Relaxed point defects in CuInMo2O8 (C2/c)

Each is one defect in a periodic cell, named by the atoms that it adds and removes. Nearby atoms may have rearranged, and its site needn't be the most stable one. Unless it was free, the lattice is the bulk crystal's, which may come from another functional.

Mo in place of one Cu atom (Cu7In8Mo17O64, charge +4, atomic moments summing to 0.9 μB), loosely relaxed in r2SCAN:
96
Lattice="-0.2101 0 9.8771 9.4478 0 4.9678 0 11.6128 0" pbc="T T T"
Mo -0.025 1.932 1.232
Mo 2.26 10.533 1.28
O 3.542 3.615 2.042
O 3.487 9.437 1.95
O 3.354 0.569 2.223
O 3.373 6.357 2.157
O 1.29 5.243 2.723
O 1.27 11.002 2.764
O 1.066 2.141 2.898
O 1.198 7.967 2.958
Cu 4.699 4.015 3.722
Mo 2.385 6.866 3.7
Mo 6.997 6.862 3.733
In 4.683 9.752 3.7
Mo 2.28 1.021 3.767
O 3.471 2.147 4.436
O 8.375 2.117 4.517
O 3.56 7.963 4.484
O 8.185 7.964 4.475
O 3.343 5.183 4.646
O 3.27 11.019 4.649
O 8.094 5.234 4.707
O 8.128 10.98 4.657
O 1.246 0.618 5.248
O 6.085 0.581 5.236
O 1.278 6.372 5.181
O 6.014 6.355 5.272
O 5.848 3.611 5.408
O 1.009 9.402 5.392
O 1.141 3.623 5.452
O 5.893 9.425 5.462
Mo 7.111 10.514 6.125
Cu -0.123 1.847 6.173
In 4.707 1.87 6.172
Mo 2.38 4.723 6.156
Mo 6.942 4.775 6.197
Cu 4.654 7.592 6.189
In 9.418 7.592 6.198
Mo 2.124 10.53 6.184
O 8.268 3.569 6.876
O 3.399 9.508 6.914
O 8.214 0.832 7.036
O 3.525 3.604 6.957
O 8.285 9.459 6.955
O 3.27 0.639 7.132
O 3.293 6.402 7.122
O 8.021 6.362 7.191
O 1.237 5.239 7.637
O 5.984 5.159 7.723
O 1.166 11.026 7.685
O 6.117 11.086 7.704
O 0.961 2.178 7.896
O 5.895 2.188 7.933
O 1.073 7.977 7.908
O 5.731 7.995 7.883
Mo 2.178 1.077 8.578
In -0.169 4.063 8.598
Mo 2.294 6.877 8.613
Cu -0.158 9.773 8.646
Cu 4.594 3.97 8.655
In 9.359 4.05 8.713
Mo 6.881 6.881 8.692
In 4.591 9.807 8.653
Cu 9.345 9.782 8.663
Mo 7.001 1.07 8.761
O 3.306 2.19 9.382
O 8.237 2.161 9.42
O 3.447 7.981 9.425
O 8.106 7.973 9.403
O 3.196 5.149 9.594
O 8.019 11.023 9.613
O 3.093 11.074 9.597
O 7.952 5.239 9.671
O 1.15 6.348 10.112
O 5.914 0.656 10.197
O 5.889 6.402 10.186
O 1.034 0.766 10.262
O 5.666 3.604 10.355
O 0.898 9.438 10.351
O 5.788 9.528 10.393
O 0.904 3.541 10.453
Mo 2.245 4.784 11.123
Cu 4.529 7.591 11.11
In 9.314 7.577 11.138
Mo 7.069 10.53 11.128
In 4.472 1.885 11.156
Mo 6.812 4.723 11.154
O 8.051 3.623 11.857
O 8.18 9.397 11.909
O 7.951 0.611 12.049
O 7.902 6.371 12.13
O 5.839 5.18 12.662
O 5.929 11.018 12.674
O 5.616 7.963 12.821
O 5.735 2.149 12.88
Mo 6.922 1.012 13.535

Mo in place of one Cu atom (Cu7In8Mo17O64, charge +2, atomic moments summing to 2.8 μB), loosely relaxed in r2SCAN:
96
Lattice="-0.2101 0 9.8771 9.4478 0 4.9678 0 11.6128 0" pbc="T T T"
Mo -0.023 2.012 1.232
In -0.026 7.595 1.234
Mo 2.246 10.542 1.276
O 3.576 3.611 2.012
O 3.489 9.463 1.975
O 3.366 0.575 2.243
O 3.394 6.367 2.169
O 1.308 5.22 2.72
O 1.263 11.003 2.767
O 1.078 2.135 2.924
O 1.199 7.954 2.963
Cu 4.698 3.986 3.717
Mo 2.408 6.863 3.696
Mo 6.988 6.864 3.737
In 4.698 9.791 3.717
Mo 2.279 1.03 3.778
O 8.322 2.133 4.51
O 3.46 2.166 4.467
O 3.565 7.976 4.48
O 8.196 7.956 4.473
O 3.35 5.187 4.644
O 8.094 5.219 4.714
O 3.264 11.025 4.661
O 8.135 11 4.665
O 6.034 0.575 5.19
O 1.279 6.373 5.183
O 1.241 0.609 5.267
O 6.004 6.365 5.264
O 5.824 3.61 5.422
O 1.01 9.403 5.401
O 1.139 3.631 5.459
O 5.908 9.465 5.459
Cu -0.13 1.838 6.171
In 4.687 1.831 6.201
Mo 2.378 4.735 6.158
Mo 6.935 4.769 6.204
In -0.131 7.589 6.17
Cu 4.657 7.617 6.187
Mo 2.12 10.54 6.2
Mo 7.152 10.542 6.156
O 8.219 3.568 6.904
O 3.395 9.502 6.917
O 3.519 3.614 6.956
O 8.284 9.419 6.96
O 8.105 0.689 7.062
O 3.297 6.412 7.118
O 3.243 0.614 7.16
O 8.027 6.36 7.191
O 1.234 5.241 7.642
O 5.977 5.181 7.732
O 1.15 11.01 7.701
O 6.062 11.06 7.695
O 0.938 2.182 7.911
O 5.864 2.18 7.947
O 1.07 7.97 7.911
O 5.734 7.995 7.885
Mo 2.127 1.068 8.633
In -0.176 4.049 8.589
Mo 2.306 6.881 8.618
Cu -0.181 9.767 8.647
Mo 7.061 1.068 8.677
Cu 4.594 3.981 8.654
In 9.364 4.052 8.72
Mo 6.878 6.88 8.69
In 4.594 9.825 8.653
Cu 9.366 9.772 8.657
O 3.32 2.179 9.368
O 8.25 2.182 9.398
O 3.448 7.997 9.423
O 8.112 7.969 9.4
O 3.213 5.181 9.578
O 8.038 11.012 9.608
O 3.125 11.059 9.615
O 7.955 5.243 9.669
O 1.16 6.36 10.12
O 5.944 0.615 10.152
O 1.081 0.686 10.248
O 5.887 6.411 10.192
O 0.903 9.42 10.349
O 0.972 3.568 10.405
O 5.669 3.617 10.353
O 5.793 9.504 10.389
In 4.503 1.831 11.109
Mo 2.256 4.769 11.105
Cu 4.53 7.619 11.116
Mo 7.067 10.542 11.108
Mo 6.809 4.736 11.153
O 8.05 3.632 11.848
O 8.176 9.4 11.903
O 7.948 0.609 12.042
O 7.906 6.375 12.128
O 5.924 11.025 12.649
O 5.838 5.188 12.668
O 5.729 2.168 12.844
O 5.625 7.979 12.826
Mo 6.91 1.03 13.532

Mo in place of one In atom (Cu8In7Mo17O64, charge +3), loosely relaxed in r2SCAN:
96
Lattice="-0.2101 0 9.8771 9.4478 0 4.9678 0 11.6128 0" pbc="T T T"
Cu -0.024 1.771 1.23
Mo 2.456 4.705 1.305
Mo 2.26 10.54 1.278
O 3.619 3.572 2
O 3.49 9.435 1.968
O 3.321 0.545 2.206
O 3.38 6.392 2.19
O 1.36 5.142 2.791
O 1.124 7.838 2.833
O 1.273 10.965 2.78
O 1.066 2.164 2.922
Mo 2.218 1.061 3.735
Cu 4.696 3.966 3.718
Mo 2.415 6.839 3.718
Mo 6.968 6.831 3.706
In 4.698 9.824 3.716
O 3.448 2.158 4.446
O 8.33 2.165 4.509
O 3.525 8.01 4.457
O 8.036 5.142 4.642
O 8.271 7.835 4.598
O 3.348 5.23 4.652
O 3.301 11.038 4.693
O 8.123 10.967 4.651
O 6.074 0.545 5.225
O 1.234 0.59 5.228
O 1.276 6.397 5.207
O 6.013 6.393 5.241
O 5.779 3.573 5.43
O 1.024 9.405 5.376
O 1.156 3.639 5.458
O 5.91 9.435 5.46
Mo 6.941 4.703 6.127
Cu -0.13 1.747 6.168
In 4.638 1.772 6.197
Mo 2.341 4.746 6.171
In -0.131 7.65 6.17
Cu 4.716 7.682 6.17
Mo 9.417 7.707 6.19
Mo 2.159 10.525 6.183
Mo 7.135 10.542 6.153
O 8.179 3.702 6.92
O 3.395 9.447 6.904
O 8.348 9.361 6.894
O 3.534 3.695 6.986
O 8.234 6.637 7.048
O 8.087 0.562 7.143
O 3.319 6.501 7.104
O 3.239 0.566 7.172
O 1.233 5.238 7.685
O 6.086 5.312 7.676
O 1.175 10.994 7.682
O 6.035 11.003 7.681
O 5.877 2.137 7.909
O 0.952 2.168 7.86
O 1.048 7.958 7.942
O 5.758 8.022 7.888
Mo 7.087 1.047 8.641
In -0.164 3.927 8.613
Mo 2.343 6.886 8.575
Cu 9.319 9.806 8.643
Mo 2.099 1.046 8.666
In 9.352 3.926 8.695
Cu 4.593 4.027 8.651
Mo 6.84 6.889 8.734
Cu -0.134 9.81 8.661
In 4.592 9.835 8.652
O 3.307 2.134 9.402
O 8.231 2.17 9.448
O 3.426 8.019 9.419
O 8.135 7.96 9.367
O 7.953 5.238 9.625
O 3.103 5.31 9.632
O 3.15 11 9.626
O 8.01 10.994 9.626
O 5.947 0.567 10.138
O 1.099 0.559 10.165
O 5.865 6.505 10.204
O 5.651 3.701 10.322
O 0.954 6.631 10.263
O 1.009 3.703 10.388
O 0.836 9.358 10.417
O 5.791 9.447 10.398
In 4.55 1.774 11.114
Mo 6.85 4.747 11.136
Cu 4.465 7.685 11.14
Mo 7.024 10.523 11.123
O 8.029 3.637 11.85
O 8.16 9.401 11.929
O 7.953 0.59 12.081
O 7.909 6.396 12.099
O 5.885 11.037 12.613
O 5.838 5.23 12.66
O 5.657 8.012 12.847
O 5.739 2.157 12.864
Mo 6.97 1.061 13.574

Mo in place of one In atom (Cu8In7Mo17O64, charge +2, atomic moments summing to 0.9 μB), loosely relaxed in r2SCAN:
96
Lattice="-0.2101 0 9.8771 9.4478 0 4.9678 0 11.6128 0" pbc="T T T"
Cu -0.025 1.781 1.232
Mo 2.463 4.71 1.297
Mo 2.25 10.537 1.274
O 3.618 3.575 1.998
O 3.485 9.443 1.974
O 3.332 0.556 2.208
O 3.389 6.392 2.195
O 1.363 5.141 2.791
O 1.269 10.98 2.775
O 1.066 2.166 2.92
O 1.127 7.821 2.866
Mo 2.224 1.058 3.728
Cu 4.697 3.966 3.717
Mo 2.417 6.838 3.717
Mo 6.968 6.834 3.709
In 4.697 9.818 3.718
O 3.447 2.159 4.446
O 8.33 2.167 4.511
O 3.525 8.019 4.459
O 8.036 5.14 4.64
O 8.271 7.819 4.56
O 3.354 5.222 4.66
O 3.3 11.038 4.69
O 8.125 10.982 4.657
O 1.234 0.592 5.224
O 6.063 0.557 5.221
O 1.284 6.398 5.219
O 6.008 6.393 5.238
O 5.78 3.574 5.431
O 1.024 9.406 5.378
O 1.155 3.646 5.465
O 5.91 9.443 5.458
Mo 6.935 4.707 6.131
Cu -0.131 1.748 6.169
In 4.636 1.779 6.196
Mo 2.351 4.752 6.175
In -0.13 7.644 6.17
Cu 4.698 7.675 6.167
Mo 9.418 7.67 6.191
Mo 2.159 10.531 6.181
Mo 7.144 10.539 6.159
O 8.18 3.714 6.926
O 8.329 9.367 6.901
O 3.396 9.451 6.902
O 3.536 3.682 6.987
O 8.165 6.635 7.049
O 8.086 0.569 7.143
O 3.32 6.479 7.117
O 3.241 0.569 7.172
O 1.228 5.236 7.689
O 6.069 5.301 7.679
O 1.17 10.994 7.68
O 6.034 11.004 7.686
O 5.874 2.138 7.911
O 0.952 2.165 7.86
O 1.055 7.964 7.93
O 5.747 8.026 7.887
Mo 7.087 1.043 8.641
In -0.169 3.927 8.607
Mo 2.341 6.892 8.586
Mo 2.098 1.041 8.668
In 9.36 3.928 8.699
Cu 4.593 4.016 8.654
Mo 6.838 6.895 8.726
Cu -0.145 9.799 8.655
In 4.591 9.833 8.652
Cu 9.329 9.798 8.651
O 3.31 2.132 9.399
O 8.234 2.167 9.447
O 3.435 8.026 9.42
O 8.129 7.964 9.38
O 7.959 5.237 9.618
O 3.124 5.296 9.627
O 3.146 10.998 9.623
O 8.013 10.997 9.628
O 5.945 0.572 10.138
O 1.097 0.564 10.166
O 5.862 6.486 10.194
O 5.653 3.687 10.32
O 1.028 6.618 10.258
O 1.009 3.713 10.38
O 0.851 9.358 10.412
O 5.787 9.453 10.402
In 4.551 1.782 11.114
Mo 6.84 4.753 11.132
Cu 4.48 7.681 11.142
Mo 7.023 10.532 11.125
O 8.031 3.643 11.843
O 8.158 9.403 11.926
O 7.952 0.593 12.084
O 7.902 6.396 12.087
O 5.832 5.224 12.649
O 5.885 11.036 12.618
O 5.657 8.022 12.845
O 5.74 2.159 12.863
Mo 6.964 1.058 13.581

In in place of one O atom (Cu8In9Mo16O63, charge +1), loosely relaxed in r2SCAN:
96
Lattice="-0.2101 0 9.8771 9.4478 0 4.9678 0 11.6128 0" pbc="T T T"
In 0.888 3.138 1.027
In 0.023 7.604 1.214
Mo 2.262 10.576 1.252
O 3.497 9.502 1.958
O 3.697 3.644 2.092
O 3.336 0.635 2.216
O 3.42 6.61 2.216
O 1.25 11.067 2.726
O 1.426 5.324 2.773
O 1.155 2.32 3.004
O 1.151 8.062 2.989
In 4.672 9.781 3.723
Mo 2.266 1.078 3.758
Cu 4.77 3.954 3.796
In -0.009 4.127 3.84
Mo 2.295 6.941 3.786
Mo 6.97 6.877 3.772
O 3.485 2.132 4.504
O 8.139 2.135 4.462
O 8.228 7.95 4.471
O 3.522 8.033 4.5
O 3.244 11.01 4.635
O 8.063 5.24 4.716
O 3.38 5.255 4.67
O 8.092 10.95 4.698
O 5.983 0.496 5.182
O 1.23 0.601 5.228
O 1.214 6.406 5.219
O 5.995 6.412 5.28
O 0.978 9.394 5.392
O 5.873 3.612 5.474
O 1.19 3.68 5.508
O 5.845 9.367 5.471
Cu 9.111 0.884 5.702
In 4.74 1.823 6.21
Mo 2.462 4.763 6.182
Mo 7.005 4.782 6.219
Cu 4.659 7.646 6.185
Mo 2.123 10.518 6.161
Mo 7.041 10.47 6.202
O 3.367 9.453 6.882
O 3.572 3.603 6.954
O 8.336 3.75 6.966
O 8.241 9.4 6.964
O 3.318 0.556 7.115
O 3.32 6.458 7.09
O 7.995 0.563 7.171
O 8.029 6.441 7.167
O 1.286 5.281 7.635
O 1.171 10.992 7.671
O 5.955 11.012 7.681
O 0.975 2.099 7.807
O 6.008 5.218 7.75
O 1.054 7.99 7.912
O 5.723 8.013 7.905
O 5.866 2.191 7.968
Mo 2.201 1.05 8.544
Cu 4.683 3.964 8.622
Mo 2.298 6.9 8.596
In 4.558 9.79 8.646
Cu 9.353 9.788 8.642
Mo 7.097 1.082 8.691
Mo 6.876 6.889 8.677
O 3.305 2.24 9.348
O 8.252 2.209 9.433
O 3.44 8.018 9.406
O 8.1 7.99 9.402
O 3.312 5.2 9.48
O 8.008 11.005 9.604
O 3.189 11.059 9.597
O 7.97 5.292 9.673
O 5.934 0.582 10.15
O 1.254 6.372 10.138
O 1.225 0.662 10.163
O 5.888 6.432 10.202
O 0.905 9.447 10.343
O 5.676 3.64 10.365
O 5.774 9.451 10.39
In 4.511 1.833 11.051
Cu 9.313 1.781 11.108
Cu 4.61 7.741 11.116
Mo 7.018 10.535 11.104
Mo 6.807 4.778 11.153
Mo 2.687 5.028 11.185
In 9.25 7.628 11.166
O 8.047 3.637 11.8
O 8.148 9.412 11.912
O 7.911 0.583 12.054
O 7.919 6.362 12.155
O 5.852 10.995 12.609
O 5.837 5.217 12.684
O 5.649 2.166 12.826
O 5.643 8.018 12.849
Mo 6.831 1.027 13.507
In 9.265 4.063 13.466
Cu 9.261 9.777 13.596

In in place of one O atom (Cu8In9Mo16O63, charge +3), loosely relaxed in r2SCAN:
96
Lattice="-0.2101 0 9.8771 9.4478 0 4.9678 0 11.6128 0" pbc="T T T"
In 0.861 2.944 1.044
In -0.011 7.639 1.209
Mo 2.251 10.576 1.258
O 3.608 3.683 1.994
O 3.487 9.501 1.96
O 3.321 0.644 2.222
O 3.554 6.542 2.189
O 1.387 5.264 2.741
O 1.248 11.058 2.736
O 1.227 7.98 2.946
O 1.147 2.314 3.042
Cu 4.755 3.946 3.738
In 4.678 9.798 3.708
Mo 2.278 1.074 3.781
In -0.063 4.059 3.848
Mo 2.329 6.896 3.81
Mo 6.99 6.879 3.76
O 8.236 2.209 4.406
O 3.498 2.148 4.492
O 3.535 7.997 4.5
O 8.228 7.968 4.456
O 3.373 5.217 4.646
O 3.249 11.016 4.645
O 8.11 5.241 4.716
O 8.056 10.941 4.66
O 6.026 0.532 5.197
O 1.236 0.622 5.243
O 1.255 6.445 5.242
O 6.027 6.389 5.269
O 0.979 9.403 5.373
O 5.884 3.611 5.451
O 1.186 3.7 5.519
O 5.826 9.374 5.472
Cu 9.054 0.78 5.645
In 4.75 1.833 6.208
Mo 2.468 4.75 6.191
Mo 7.002 4.764 6.226
Cu 4.682 7.637 6.186
Mo 2.115 10.521 6.163
Mo 7.018 10.474 6.206
O 3.352 9.461 6.891
O 3.583 3.607 6.962
O 8.314 3.716 6.956
O 8.238 9.417 6.963
O 3.298 0.587 7.109
O 3.325 6.442 7.093
O 7.999 0.563 7.184
O 8.036 6.433 7.17
O 1.305 5.247 7.686
O 6.01 5.202 7.725
O 1.165 11.017 7.669
O 5.938 11.017 7.676
O 0.973 2.159 7.867
O 1.067 7.979 7.91
O 5.732 8.005 7.904
O 5.871 2.188 7.97
Mo 2.207 1.061 8.544
Cu 4.661 3.97 8.646
Mo 2.305 6.899 8.59
Cu 9.344 9.813 8.641
Mo 7.095 1.082 8.695
Mo 6.905 6.904 8.671
In 4.547 9.797 8.654
O 3.311 2.223 9.355
O 3.448 8.003 9.408
O 8.12 8.011 9.384
O 8.245 2.199 9.462
O 3.308 5.203 9.556
O 7.99 11.012 9.615
O 3.166 11.072 9.592
O 7.977 5.297 9.666
O 5.926 0.584 10.152
O 1.208 0.676 10.17
O 1.241 6.388 10.164
O 5.909 6.431 10.193
O 0.896 9.457 10.332
O 5.674 3.636 10.356
O 5.763 9.447 10.397
In 4.518 1.83 11.071
Mo 6.797 4.777 11.138
Cu 4.64 7.756 11.107
Mo 6.995 10.544 11.109
Cu 9.312 1.778 11.16
Mo 2.561 5.117 11.213
In 9.241 7.658 11.166
O 8.051 3.65 11.791
O 8.139 9.431 11.911
O 7.912 0.601 12.069
O 7.933 6.361 12.152
O 5.842 11.043 12.604
O 5.844 5.209 12.669
O 5.654 2.181 12.849
O 5.65 8.019 12.855
Mo 6.868 1.059 13.521
In 9.239 4.088 13.455
Cu 9.261 9.786 13.583

In in place of one O atom (Cu8In9Mo16O63, charge +2, atomic moments summing to 0.9 μB), loosely relaxed in r2SCAN:
96
Lattice="-0.2101 0 9.8771 9.4478 0 4.9678 0 11.6128 0" pbc="T T T"
In 0.828 3.026 1.045
In 0.007 7.613 1.207
Mo 2.259 10.573 1.254
O 3.635 3.643 2.033
O 3.493 9.497 1.959
O 3.329 0.633 2.22
O 3.486 6.551 2.232
O 1.25 11.063 2.73
O 1.41 5.308 2.77
O 1.151 2.321 3.021
O 1.177 8.041 2.966
In 4.677 9.785 3.714
Mo 2.269 1.075 3.767
Cu 4.741 3.954 3.758
In -0.024 4.115 3.848
Mo 2.302 6.931 3.782
Mo 6.981 6.875 3.766
O 8.197 2.176 4.419
O 3.492 2.136 4.494
O 3.527 8.015 4.494
O 8.226 7.958 4.466
O 3.25 11.014 4.64
O 3.378 5.236 4.667
O 8.094 5.237 4.721
O 8.073 10.937 4.674
O 6.009 0.52 5.189
O 1.234 0.614 5.232
O 1.237 6.42 5.224
O 6.013 6.397 5.278
O 0.984 9.401 5.385
O 5.877 3.613 5.453
O 1.189 3.685 5.517
O 5.834 9.373 5.472
Cu 9.076 0.81 5.662
In 4.744 1.832 6.208
Mo 2.467 4.759 6.184
Mo 6.995 4.773 6.227
Cu 4.667 7.642 6.183
Mo 2.126 10.519 6.162
Mo 7.031 10.47 6.206
O 3.365 9.459 6.887
O 3.578 3.606 6.959
O 8.312 3.733 6.974
O 8.238 9.404 6.963
O 3.306 0.578 7.112
O 3.317 6.454 7.082
O 7.998 0.562 7.177
O 8.032 6.436 7.175
O 6.004 5.21 7.736
O 1.286 5.272 7.655
O 1.172 11.009 7.67
O 5.947 11.016 7.679
O 0.973 2.138 7.841
O 1.066 7.984 7.917
O 5.729 8.007 7.905
O 5.871 2.192 7.967
Mo 2.2 1.057 8.544
Cu 4.67 3.968 8.638
Mo 2.317 6.898 8.598
Cu -0.181 9.776 8.618
Cu 9.351 9.797 8.642
Mo 7.098 1.086 8.693
Mo 6.893 6.9 8.68
In 4.557 9.793 8.654
O 3.306 2.229 9.351
O 8.25 2.21 9.444
O 3.448 8.022 9.412
O 8.111 8.001 9.402
O 3.321 5.234 9.482
O 8.002 11.009 9.609
O 3.182 11.067 9.597
O 7.969 5.294 9.674
O 1.246 6.376 10.148
O 5.932 0.588 10.151
O 1.213 0.661 10.158
O 5.902 6.43 10.205
O 0.901 9.451 10.338
O 5.681 3.636 10.36
O 5.773 9.451 10.396
In 4.512 1.829 11.063
Cu 9.314 1.786 11.132
Cu 4.618 7.738 11.117
Mo 7.011 10.539 11.107
Mo 6.8 4.776 11.151
Mo 2.611 5.053 11.173
In 9.258 7.636 11.174
O 8.054 3.65 11.81
O 8.148 9.419 11.91
O 7.913 0.595 12.06
O 7.927 6.36 12.158
O 5.85 11.019 12.607
O 5.839 5.208 12.679
O 5.652 2.173 12.837
O 5.65 8.015 12.852
Mo 6.851 1.045 13.513
In 9.263 4.087 13.469

In in place of one Cu atom (Cu7In9Mo16O64, charge +2), loosely relaxed in r2SCAN:
96
Lattice="-0.2101 0 9.8771 9.4478 0 4.9678 0 11.6128 0" pbc="T T T"
In -0.024 1.883 1.233
In -0.026 7.603 1.232
Mo 2.263 10.538 1.246
O 3.571 3.615 2.011
O 3.489 9.464 1.973
O 3.344 0.599 2.218
O 3.39 6.384 2.169
O 1.316 5.237 2.717
O 1.25 11.054 2.721
O 1.097 2.233 2.998
O 1.192 7.97 2.966
Cu 4.698 3.992 3.717
Mo 2.399 6.869 3.688
Mo 6.997 6.869 3.745
In 4.698 9.766 3.716
Mo 2.269 1.046 3.761
In -0.067 4.055 3.763
O 8.304 2.23 4.433
O 3.481 2.138 4.46
O 3.559 7.975 4.481
O 8.202 7.97 4.47
O 3.348 5.187 4.646
O 3.267 11.011 4.643
O 8.084 5.237 4.716
O 8.149 11.052 4.711
O 1.246 0.6 5.238
O 6.056 0.6 5.214
O 1.275 6.372 5.181
O 6.005 6.382 5.264
O 5.828 3.615 5.421
O 1.003 9.4 5.384
O 1.14 3.645 5.482
O 5.907 9.466 5.458
Cu -0.13 1.801 6.171
In 4.688 1.844 6.207
Mo 2.386 4.743 6.164
Mo 6.938 4.768 6.213
In -0.131 7.59 6.172
Cu 4.654 7.612 6.184
Mo 2.142 10.515 6.175
Mo 7.136 10.537 6.185
O 8.213 3.623 6.936
O 3.392 9.462 6.896
O 3.526 3.612 6.959
O 8.278 9.413 6.966
O 3.261 0.587 7.133
O 3.3 6.409 7.121
O 8.067 0.599 7.152
O 8.016 6.384 7.186
O 1.241 5.244 7.658
O 5.957 5.192 7.713
O 1.172 11.004 7.677
O 6.019 11.036 7.705
O 0.965 2.174 7.885
O 1.079 7.977 7.903
O 5.734 7.995 7.886
O 5.859 2.164 7.96
Mo 2.149 1.058 8.593
Mo 2.299 6.885 8.621
Mo 7.039 1.057 8.716
Cu 4.594 4.005 8.656
Mo 6.886 6.884 8.689
Cu -0.185 9.806 8.655
In 4.592 9.787 8.654
Cu 9.367 9.803 8.654
O 3.326 2.163 9.354
O 8.226 2.171 9.424
O 3.451 7.995 9.423
O 8.105 7.976 9.409
O 3.23 5.191 9.597
O 3.169 11.035 9.605
O 8.016 11.003 9.633
O 7.95 5.244 9.651
O 1.168 6.382 10.123
O 1.119 0.598 10.154
O 5.928 0.586 10.178
O 5.886 6.407 10.188
O 0.909 9.416 10.344
O 0.975 3.624 10.371
O 5.665 3.612 10.351
O 5.795 9.465 10.412
In 4.502 1.843 11.104
Mo 6.804 4.743 11.146
Mo 2.25 4.768 11.097
Cu 4.534 7.611 11.121
Mo 7.046 10.516 11.135
O 8.052 3.644 11.824
O 8.185 9.399 11.924
O 7.943 0.601 12.07
O 7.911 6.372 12.13
O 5.84 5.186 12.664
O 5.922 11.011 12.669
O 5.626 7.974 12.826
O 5.71 2.14 12.85
Mo 6.92 1.046 13.549
In 9.256 4.056 13.543

In in place of one Cu atom (Cu7In9Mo16O64, charge +1, atomic moments summing to 0.9 μB), loosely relaxed in r2SCAN:
96
Lattice="-0.2101 0 9.8771 9.4478 0 4.9678 0 11.6128 0" pbc="T T T"
In -0.024 1.878 1.232
In -0.026 7.608 1.232
Mo 2.26 10.541 1.25
O 3.578 3.616 2.007
O 3.49 9.461 1.976
O 3.342 0.585 2.224
O 3.394 6.391 2.174
O 1.312 5.248 2.715
O 1.239 11.051 2.717
O 1.094 2.245 3.002
O 1.19 7.973 2.966
Cu 4.698 3.991 3.715
Mo 2.4 6.869 3.687
Mo 6.997 6.869 3.747
In 4.699 9.77 3.717
Mo 2.269 1.046 3.766
In -0.063 4.049 3.76
O 8.308 2.244 4.43
O 3.489 2.151 4.456
O 3.561 7.977 4.48
O 8.205 7.974 4.468
O 3.348 5.19 4.646
O 8.085 5.247 4.717
O 3.274 11.006 4.654
O 8.157 11.05 4.715
O 1.239 0.588 5.242
O 6.057 0.587 5.21
O 1.272 6.373 5.183
O 6.003 6.389 5.262
O 5.821 3.616 5.424
O 1.004 9.393 5.38
O 1.137 3.644 5.486
O 5.908 9.462 5.457
Cu -0.131 1.802 6.17
In 4.691 1.839 6.196
Mo 2.386 4.742 6.164
Mo 6.938 4.768 6.213
In -0.131 7.594 6.172
Cu 4.651 7.618 6.185
Mo 2.14 10.514 6.173
Mo 7.136 10.542 6.181
O 8.214 3.629 6.937
O 3.395 9.461 6.9
O 3.528 3.615 6.959
O 8.279 9.414 6.965
O 3.265 0.585 7.13
O 3.299 6.411 7.12
O 8.063 0.594 7.156
O 8.018 6.391 7.189
O 1.239 5.241 7.661
O 5.951 5.202 7.714
O 1.174 10.997 7.674
O 6.015 11.035 7.704
O 0.958 2.166 7.889
O 1.081 7.974 7.902
O 5.734 7.999 7.885
O 5.852 2.165 7.959
Mo 2.155 1.055 8.594
Mo 2.302 6.882 8.623
Mo 7.033 1.056 8.716
Cu 4.594 4.001 8.657
Mo 6.886 6.884 8.686
Cu -0.181 9.803 8.655
In 4.593 9.79 8.654
Cu 9.364 9.802 8.654
O 3.335 2.163 9.354
O 8.229 2.165 9.42
O 3.452 7.997 9.424
O 8.106 7.976 9.41
O 3.236 5.201 9.595
O 7.953 5.244 9.649
O 3.17 11.032 9.606
O 8.013 10.998 9.634
O 1.165 6.388 10.12
O 1.124 0.591 10.151
O 5.922 0.584 10.179
O 5.889 6.411 10.189
O 0.908 9.413 10.344
O 0.974 3.625 10.373
O 5.663 3.617 10.351
O 5.793 9.464 10.41
In 4.498 1.839 11.116
Mo 6.805 4.743 11.146
Mo 2.248 4.768 11.096
Cu 4.536 7.615 11.121
Mo 7.047 10.516 11.137
O 8.054 3.644 11.821
O 8.184 9.391 11.927
O 7.95 0.587 12.067
O 7.915 6.372 12.13
O 5.841 5.189 12.664
O 5.914 11.006 12.656
O 5.626 7.974 12.827
O 5.7 2.153 12.853
Mo 6.92 1.046 13.544
In 9.252 4.048 13.549
